Relaxed structures from a DFT study of the etch step (*N)2(*NH)SiF + HF(g) → (*N)2SiF2···*NH2 (HF adding across the Si-N back bond (to *NH)) on β-Si3N4(0001) with 6.0 OH and 6.0 NH per nm²

They can include metastable forms, forms that only their symmetry keeps from distorting, and reference structures, such as a clean host or a free molecule. Many lattices were held, and may come from another functional. Learned potentials proposed many of the starting structures, and made any amorphous part.

A slab (2 F, 36 H, 60 N, 8 O and 45 Si atoms), relaxed in r2SCAN+rVV10 with the first 60 atoms held:
151
Lattice="13.1581 0 0 -6.5791 11.3953 0 0 0 25" pbc="T T F"
H 10.907 0.976 6
H 6.859 1.361 6
H 1.971 1.461 6
H 4.328 4.775 6
H 0.28 5.159 6
H 8.55 5.26 6
H -2.251 8.573 6
H 6.859 8.958 6
H 1.971 9.058 6
H 4.546 1.866 6.36
H -0.657 2.727 6.36
H 9.269 3.005 6.359
H -2.033 5.664 6.36
H 5.922 6.525 6.36
H 2.689 6.803 6.359
H 4.546 9.463 6.36
H -0.657 10.323 6.36
H -3.89 10.602 6.359
N 8.772 0 7.197
Si 10.487 0.212 7.197
Si 7.731 1.379 7.197
Si 1.52 2.207 7.197
N -0.203 2.392 7.197
N 4.609 2.426 7.197
N 8.752 2.779 7.197
N 2.193 3.798 7.197
Si 3.908 4.011 7.197
Si 1.152 5.177 7.197
Si 8.099 6.006 7.197
N -1.97 6.225 7.197
N 6.376 6.191 7.197
N 2.173 6.577 7.197
N -4.386 7.597 7.197
Si -2.672 7.809 7.197
Si 7.731 8.975 7.197
Si 1.52 9.804 7.197
N -0.203 9.989 7.197
N 4.609 10.023 7.197
N -4.406 10.375 7.197
N 4.386 0 8.649
N 10.985 1.02 8.649
N 1.97 1.372 8.649
N 6.783 1.406 8.649
Si 5.059 1.591 8.649
Si -1.152 2.42 8.649
Si 9.251 3.586 8.649
N -2.193 3.799 8.649
N 4.406 4.818 8.649
N 0.203 5.205 8.649
N 8.549 5.171 8.649
Si -1.52 5.389 8.649
Si 5.427 6.218 8.649
Si 2.672 7.384 8.649
N 4.386 7.597 8.649
N -2.173 8.617 8.649
N 1.97 8.969 8.649
N 6.782 9.003 8.649
Si 5.059 9.188 8.649
Si -1.152 10.017 8.649
Si -3.908 11.183 8.649
Si 10.488 0.199 10.094
Si 7.739 1.389 10.095
Si 1.511 2.215 10.091
N -0.219 2.387 10.103
N 4.614 2.412 10.097
N 8.766 2.788 10.096
N 2.192 3.805 10.114
Si 3.913 4 10.096
Si 1.16 5.195 10.099
Si 8.084 6.008 10.095
N -1.964 6.203 10.1
N 6.358 6.192 10.098
N 2.186 6.594 10.101
N -4.381 7.592 10.108
Si -2.663 7.793 10.099
Si 7.742 8.978 10.097
Si 1.499 9.803 10.1
N -0.224 9.997 10.101
N 4.62 10.012 10.101
N -4.4 10.389 10.101
N 2.19 11.392 10.123
N 1.98 1.396 11.536
N 6.793 1.429 11.544
N 4.416 4.795 11.547
N 0.22 5.225 11.55
N 8.52 5.17 11.543
N -2.162 8.591 11.547
N 6.802 8.979 11.541
N 10.963 1.015 11.551
Si 5.069 1.585 11.557
Si -1.158 2.401 11.571
Si 9.248 3.607 11.552
Si -1.5 5.386 11.568
Si 5.416 6.208 11.562
Si 2.667 7.405 11.568
N 1.938 8.973 11.553
Si 5.092 9.182 11.56
Si -1.173 10.003 11.565
Si -3.925 11.196 11.569
N 4.379 0.001 11.662
N -2.189 3.794 11.669
N 4.386 7.599 11.661
N 4.582 10.069 12.932
N -4.458 10.342 12.943
Si 10.449 0.202 12.977
Si 7.718 1.362 13.005
Si 1.538 2.229 12.976
N -0.15 2.362 12.957
N 4.573 2.451 12.966
N 8.751 2.732 12.955
Si 3.89 4.028 13.013
Si 1.143 5.159 13.021
Si 8.117 6.017 13.008
N -2.013 6.247 12.965
N 6.409 6.211 12.972
N 2.176 6.532 12.969
Si -2.695 7.828 13.019
Si 7.724 8.955 13.021
Si 1.53 9.804 13.022
N -0.17 10.018 12.965
N 2.192 3.803 13.138
N 8.772 7.59 13.115
N 8.756 0.001 13.154
H 4.149 1.823 13.646
H 9.519 2.691 13.621
H -2.47 5.627 13.635
H 2.942 6.447 13.639
H 6.105 6.925 13.637
H -0.492 10.707 13.645
H 4.413 9.473 13.736
H -0.548 2.855 13.751
H -3.936 10.55 13.788
F 2.088 1.406 14.231
H 8.406 4.239 14.24
H 5.264 5.214 14.227
O 6.761 1.346 14.329
H 6.041 1.995 14.257
O 4.351 4.888 14.32
O 0.177 5.129 14.332
O 8.635 5.179 14.314
H -0.552 5.768 14.258
H 1.858 8.042 14.281
O -2.229 8.662 14.337
O 6.76 8.863 14.329
H -1.309 8.963 14.275
O 2.035 8.995 14.344
O 10.925 1.041 14.357
H 6.534 9.711 14.754
H 12.255 0.405 14.998
H 10.27 0.926 15.059
F 6.345 11.287 15.453

A slab (2 F, 36 H, 60 N, 8 O and 45 Si atoms), relaxed in r2SCAN+rVV10 with the first 60 atoms held:
151
Lattice="13.1581 0 0 -6.5791 11.3953 0 0 0 25" pbc="T T F"
H 10.907 0.976 6
H 6.859 1.361 6
H 1.971 1.461 6
H 4.328 4.775 6
H 0.28 5.159 6
H 8.55 5.26 6
H -2.251 8.573 6
H 6.859 8.958 6
H 1.971 9.058 6
H 4.546 1.866 6.36
H -0.657 2.727 6.36
H 9.269 3.005 6.359
H -2.033 5.664 6.36
H 5.922 6.525 6.36
H 2.689 6.803 6.359
H 4.546 9.463 6.36
H -0.657 10.323 6.36
H -3.89 10.602 6.359
N 8.772 0 7.197
Si 10.487 0.212 7.197
Si 7.731 1.379 7.197
Si 1.52 2.207 7.197
N -0.203 2.392 7.197
N 4.609 2.426 7.197
N 8.752 2.779 7.197
N 2.193 3.798 7.197
Si 3.908 4.011 7.197
Si 1.152 5.177 7.197
Si 8.099 6.006 7.197
N -1.97 6.225 7.197
N 6.376 6.191 7.197
N 2.173 6.577 7.197
N -4.386 7.597 7.197
Si -2.672 7.809 7.197
Si 7.731 8.975 7.197
Si 1.52 9.804 7.197
N -0.203 9.989 7.197
N 4.609 10.023 7.197
N -4.406 10.375 7.197
N 4.386 0 8.649
N 10.985 1.02 8.649
N 1.97 1.372 8.649
N 6.783 1.406 8.649
Si 5.059 1.591 8.649
Si -1.152 2.42 8.649
Si 9.251 3.586 8.649
N -2.193 3.799 8.649
N 4.406 4.818 8.649
N 0.203 5.205 8.649
N 8.549 5.171 8.649
Si -1.52 5.389 8.649
Si 5.427 6.218 8.649
Si 2.672 7.384 8.649
N 4.386 7.597 8.649
N -2.173 8.617 8.649
N 1.97 8.969 8.649
N 6.782 9.003 8.649
Si 5.059 9.188 8.649
Si -1.152 10.017 8.649
Si -3.908 11.183 8.649
Si 10.484 0.199 10.095
Si 7.74 1.39 10.095
Si 1.512 2.218 10.082
N -0.218 2.383 10.112
N 4.61 2.415 10.093
N 8.772 2.788 10.1
N 2.192 3.807 10.112
Si 3.914 4.004 10.094
Si 1.161 5.196 10.097
Si 8.087 6.005 10.097
N -1.966 6.199 10.104
N 6.361 6.197 10.098
N 2.188 6.592 10.102
N -4.384 7.593 10.11
Si -2.665 7.791 10.099
Si 7.737 8.979 10.098
Si 1.498 9.806 10.096
N -0.226 9.996 10.101
N 4.618 10.012 10.102
N -4.401 10.388 10.099
N 2.188 11.394 10.106
N 10.959 1.006 11.548
N 1.999 1.4 11.52
N 6.786 1.431 11.535
N 4.415 4.812 11.538
N 0.219 5.217 11.55
N 8.533 5.167 11.544
N -2.168 8.591 11.546
N 1.931 8.97 11.544
N 6.796 8.994 11.545
Si 5.07 1.589 11.552
Si -1.154 2.372 11.585
Si 9.253 3.594 11.568
Si -1.503 5.378 11.571
Si 5.417 6.223 11.56
Si 2.666 7.412 11.566
Si 5.083 9.205 11.578
Si -1.174 10 11.565
Si -3.917 11.193 11.563
N 4.382 0.003 11.663
N -2.173 3.778 11.696
N 4.385 7.613 11.673
Si 1.598 2.253 12.946
N -4.465 10.353 12.943
Si 10.416 0.233 13.005
Si 7.706 1.359 13.002
N -0.114 2.274 12.997
N 4.573 2.47 12.95
N 8.731 2.734 12.966
Si 3.903 4.047 13.004
Si 1.143 5.177 13.017
Si 8.121 6.014 13.007
N -2.01 6.246 12.968
N 6.414 6.213 12.967
N 2.168 6.549 12.972
Si -2.693 7.827 13.019
Si 7.729 8.954 13.014
Si 1.517 9.803 13.009
N -0.187 9.994 12.973
N 4.576 10.094 12.963
N 2.201 3.829 13.123
N 8.771 7.591 13.114
N 2.145 11.387 13.09
H -2.473 5.629 13.637
H 2.932 6.465 13.645
H 6.113 6.928 13.633
H -0.494 10.701 13.643
H 4.196 1.848 13.66
H 9.482 2.652 13.654
H -0.492 2.867 13.738
H 4.298 9.473 13.719
H -3.909 10.527 13.775
H -0.014 0.766 14.212
F 2.167 1.434 14.201
H 8.438 4.241 14.248
H 5.267 5.222 14.239
O 10.742 1.193 14.294
O 6.741 1.314 14.321
H 6.069 2.011 14.307
O 4.351 4.9 14.319
O 0.173 5.104 14.325
O 8.641 5.189 14.318
H -0.563 5.736 14.266
H 1.851 8.057 14.287
O -2.239 8.665 14.338
O 6.777 8.868 14.337
H -1.322 8.976 14.27
O 2.046 9.007 14.331
H 6.424 9.722 14.621
H 11.379 0.88 14.947
F -0.087 0.226 14.996

A slab (2 F, 36 H, 60 N, 8 O and 45 Si atoms), relaxed in r2SCAN+rVV10 with the first 60 atoms held:
151
Lattice="13.1581 0 0 -6.5791 11.3953 0 0 0 25" pbc="T T F"
H 10.907 0.976 6
H 6.859 1.361 6
H 1.971 1.461 6
H 4.328 4.775 6
H 0.28 5.159 6
H 8.55 5.26 6
H -2.251 8.573 6
H 6.859 8.958 6
H 1.971 9.058 6
H 4.546 1.866 6.36
H -0.657 2.727 6.36
H 9.269 3.005 6.359
H -2.033 5.664 6.36
H 5.922 6.525 6.36
H 2.689 6.803 6.359
H 4.546 9.463 6.36
H -0.657 10.323 6.36
H -3.89 10.602 6.359
N 8.772 0 7.197
Si 10.487 0.212 7.197
Si 7.731 1.379 7.197
Si 1.52 2.207 7.197
N -0.203 2.392 7.197
N 4.609 2.426 7.197
N 8.752 2.779 7.197
N 2.193 3.798 7.197
Si 3.908 4.011 7.197
Si 1.152 5.177 7.197
Si 8.099 6.006 7.197
N -1.97 6.225 7.197
N 6.376 6.191 7.197
N 2.173 6.577 7.197
N -4.386 7.597 7.197
Si -2.672 7.809 7.197
Si 7.731 8.975 7.197
Si 1.52 9.804 7.197
N -0.203 9.989 7.197
N 4.609 10.023 7.197
N -4.406 10.375 7.197
N 4.386 0 8.649
N 10.985 1.02 8.649
N 1.97 1.372 8.649
N 6.783 1.406 8.649
Si 5.059 1.591 8.649
Si -1.152 2.42 8.649
Si 9.251 3.586 8.649
N -2.193 3.799 8.649
N 4.406 4.818 8.649
N 0.203 5.205 8.649
N 8.549 5.171 8.649
Si -1.52 5.389 8.649
Si 5.427 6.218 8.649
Si 2.672 7.384 8.649
N 4.386 7.597 8.649
N -2.173 8.617 8.649
N 1.97 8.969 8.649
N 6.782 9.003 8.649
Si 5.059 9.188 8.649
Si -1.152 10.017 8.649
Si -3.908 11.183 8.649
Si 10.487 0.198 10.096
Si 7.74 1.39 10.096
Si 1.507 2.216 10.086
N -0.219 2.389 10.102
N 4.61 2.411 10.098
N 8.765 2.79 10.098
N 2.192 3.804 10.12
Si 3.914 4.001 10.097
Si 1.16 5.197 10.099
Si 8.085 6.007 10.097
N -1.964 6.204 10.101
N 6.359 6.195 10.098
N 2.19 6.591 10.101
N -4.383 7.595 10.112
Si -2.663 7.793 10.098
Si 7.74 8.982 10.098
Si 1.501 9.806 10.097
N -0.224 9.997 10.1
N 4.619 10.01 10.101
N -4.401 10.392 10.101
N 2.189 11.393 10.11
N 10.969 1.005 11.545
N 1.976 1.393 11.538
N 6.794 1.431 11.543
N 4.418 4.8 11.546
N 8.521 5.17 11.545
N -2.162 8.592 11.546
N 1.939 8.972 11.546
N 6.802 9.002 11.547
Si 5.077 1.585 11.557
Si -1.171 2.393 11.565
Si 9.245 3.602 11.563
N 0.221 5.229 11.551
Si -1.502 5.383 11.567
Si 5.417 6.214 11.562
Si 2.67 7.41 11.565
Si 5.086 9.197 11.572
Si -1.166 10.001 11.566
Si -3.918 11.194 11.568
N 4.382 0 11.668
N -2.19 3.794 11.667
N 4.389 7.606 11.666
Si 1.532 2.262 12.944
N -0.149 2.387 12.949
Si 10.46 0.227 13.015
Si 7.727 1.359 13.007
N 4.563 2.454 12.957
N 8.75 2.737 12.97
Si 3.898 4.034 13.012
Si 1.145 5.173 13.021
Si 8.118 6.016 13.01
N -2.011 6.243 12.969
N 6.411 6.215 12.972
N 2.181 6.536 12.968
Si -2.69 7.822 13.015
Si 7.731 8.954 13.015
Si 1.539 9.814 13.014
N -0.167 10.012 12.968
N 4.588 10.076 12.956
N -4.445 10.347 12.959
N 8.759 0.002 13.111
N 2.199 3.814 13.146
N -4.384 7.592 13.114
H 9.515 2.652 13.641
H -2.477 5.625 13.634
H 2.943 6.46 13.643
H 6.105 6.928 13.636
H -0.477 10.716 13.639
H 4.198 1.826 13.668
H -0.538 2.941 13.709
H 4.304 9.463 13.716
H -3.776 10.398 13.724
H 8.45 4.24 14.247
H 5.271 5.21 14.24
O 10.843 1.113 14.331
O 6.754 1.319 14.321
F 2.013 1.418 14.255
H 6.081 2.015 14.3
O 4.358 4.884 14.325
O 0.18 5.129 14.333
O 8.643 5.19 14.317
H -0.557 5.759 14.263
H 1.853 8.052 14.276
O -2.234 8.677 14.326
O 6.784 8.852 14.341
H -1.314 8.982 14.258
O 2.054 8.999 14.33
H 11.724 0.966 14.704
H 6.417 9.687 14.658
H 0.853 0.513 14.984
F 0.082 0.137 15.38

A slab (2 F, 36 H, 60 N, 8 O and 45 Si atoms), relaxed in r2SCAN+rVV10 with the first 60 atoms held:
151
Lattice="13.1581 0 0 -6.5791 11.3953 0 0 0 25" pbc="T T F"
H 10.907 0.976 6
H 6.859 1.361 6
H 1.971 1.461 6
H 4.328 4.775 6
H 0.28 5.159 6
H 8.55 5.26 6
H -2.251 8.573 6
H 6.859 8.958 6
H 1.971 9.058 6
H 4.546 1.866 6.36
H -0.657 2.727 6.36
H 9.269 3.005 6.359
H -2.033 5.664 6.36
H 5.922 6.525 6.36
H 2.689 6.803 6.359
H 4.546 9.463 6.36
H -0.657 10.323 6.36
H -3.89 10.602 6.359
N 8.772 0 7.197
Si 10.487 0.212 7.197
Si 7.731 1.379 7.197
Si 1.52 2.207 7.197
N -0.203 2.392 7.197
N 4.609 2.426 7.197
N 8.752 2.779 7.197
N 2.193 3.798 7.197
Si 3.908 4.011 7.197
Si 1.152 5.177 7.197
Si 8.099 6.006 7.197
N -1.97 6.225 7.197
N 6.376 6.191 7.197
N 2.173 6.577 7.197
N -4.386 7.597 7.197
Si -2.672 7.809 7.197
Si 7.731 8.975 7.197
Si 1.52 9.804 7.197
N -0.203 9.989 7.197
N 4.609 10.023 7.197
N -4.406 10.375 7.197
N 4.386 0 8.649
N 10.985 1.02 8.649
N 1.97 1.372 8.649
N 6.783 1.406 8.649
Si 5.059 1.591 8.649
Si -1.152 2.42 8.649
Si 9.251 3.586 8.649
N -2.193 3.799 8.649
N 4.406 4.818 8.649
N 0.203 5.205 8.649
N 8.549 5.171 8.649
Si -1.52 5.389 8.649
Si 5.427 6.218 8.649
Si 2.672 7.384 8.649
N 4.386 7.597 8.649
N -2.173 8.617 8.649
N 1.97 8.969 8.649
N 6.782 9.003 8.649
Si 5.059 9.188 8.649
Si -1.152 10.017 8.649
Si -3.908 11.183 8.649
Si 10.503 0.191 10.098
Si 7.749 1.376 10.088
Si 1.514 2.19 10.139
N -0.219 2.408 10.097
N 4.622 2.419 10.091
N 8.764 2.783 10.092
N 2.189 3.785 10.125
Si 3.906 3.999 10.096
Si 1.16 5.176 10.095
Si 8.073 6.01 10.097
N -1.962 6.22 10.089
N 6.347 6.187 10.105
N 2.179 6.583 10.095
N 8.771 7.594 10.116
Si -2.668 7.805 10.099
Si 7.743 8.987 10.098
Si 1.503 9.798 10.1
N -0.219 9.996 10.099
N 4.627 10.006 10.107
N -4.384 10.381 10.096
N 2.208 11.385 10.121
N 6.822 1.404 11.535
Si 5.105 1.604 11.548
Si -1.216 2.456 11.493
Si 9.213 3.613 11.549
N 4.361 4.808 11.549
N 0.211 5.194 11.544
N 8.491 5.17 11.548
Si -1.509 5.41 11.547
N -2.156 8.592 11.549
N 1.938 8.956 11.549
N 6.806 9 11.548
N 4.397 0.023 11.644
N 11.015 1.004 11.565
N 1.899 1.342 11.604
N 10.927 3.83 11.611
Si 5.396 6.188 11.571
Si 2.664 7.384 11.561
Si 5.095 9.171 11.566
Si -1.171 10.012 11.565
Si -3.904 11.188 11.57
N 4.381 7.595 11.667
N 4.691 2.509 12.937
N 8.768 2.714 12.949
N -4.345 10.262 12.919
Si 10.47 0.196 13.004
Si 7.74 1.342 13.003
N -0.271 2.604 12.988
Si 3.838 3.988 13.009
Si 1.169 5.106 13.006
Si 8.094 6.004 13.021
N -2.019 6.247 12.956
N 6.39 6.195 12.981
N 2.184 6.487 12.957
Si -2.7 7.835 13.023
Si 7.752 8.95 13.016
Si 1.528 9.796 13.01
N -0.168 10.014 12.969
N 4.578 10.029 12.978
N 8.765 7.57 13.143
N 2.2 11.375 13.128
Si 1.519 1.989 13.204
N 2.131 3.69 13.175
H -0.416 3.534 13.399
H 4.266 1.875 13.614
H -0.805 2.006 13.636
H -2.495 5.626 13.612
H 2.954 6.402 13.624
H 6.085 6.91 13.643
H 4.093 9.396 13.617
H -0.483 10.708 13.649
H 9.498 2.709 13.658
H -3.906 10.547 13.789
F 0.652 0.781 14.016
F 2.744 1.479 14.211
H -0.572 5.776 14.16
H 6.077 9.595 14.244
O 10.971 1.087 14.305
O 6.787 1.311 14.327
H 6.085 1.981 14.272
H 8.368 4.236 14.297
O 4.264 4.883 14.315
O 0.137 5.116 14.281
H 5.19 5.172 14.26
O 8.626 5.169 14.322
H 1.868 8.019 14.257
H -1.298 8.947 14.283
O 6.769 8.918 14.32
O 2.066 8.969 14.313
O -2.212 8.633 14.353
H 11.56 0.642 14.925
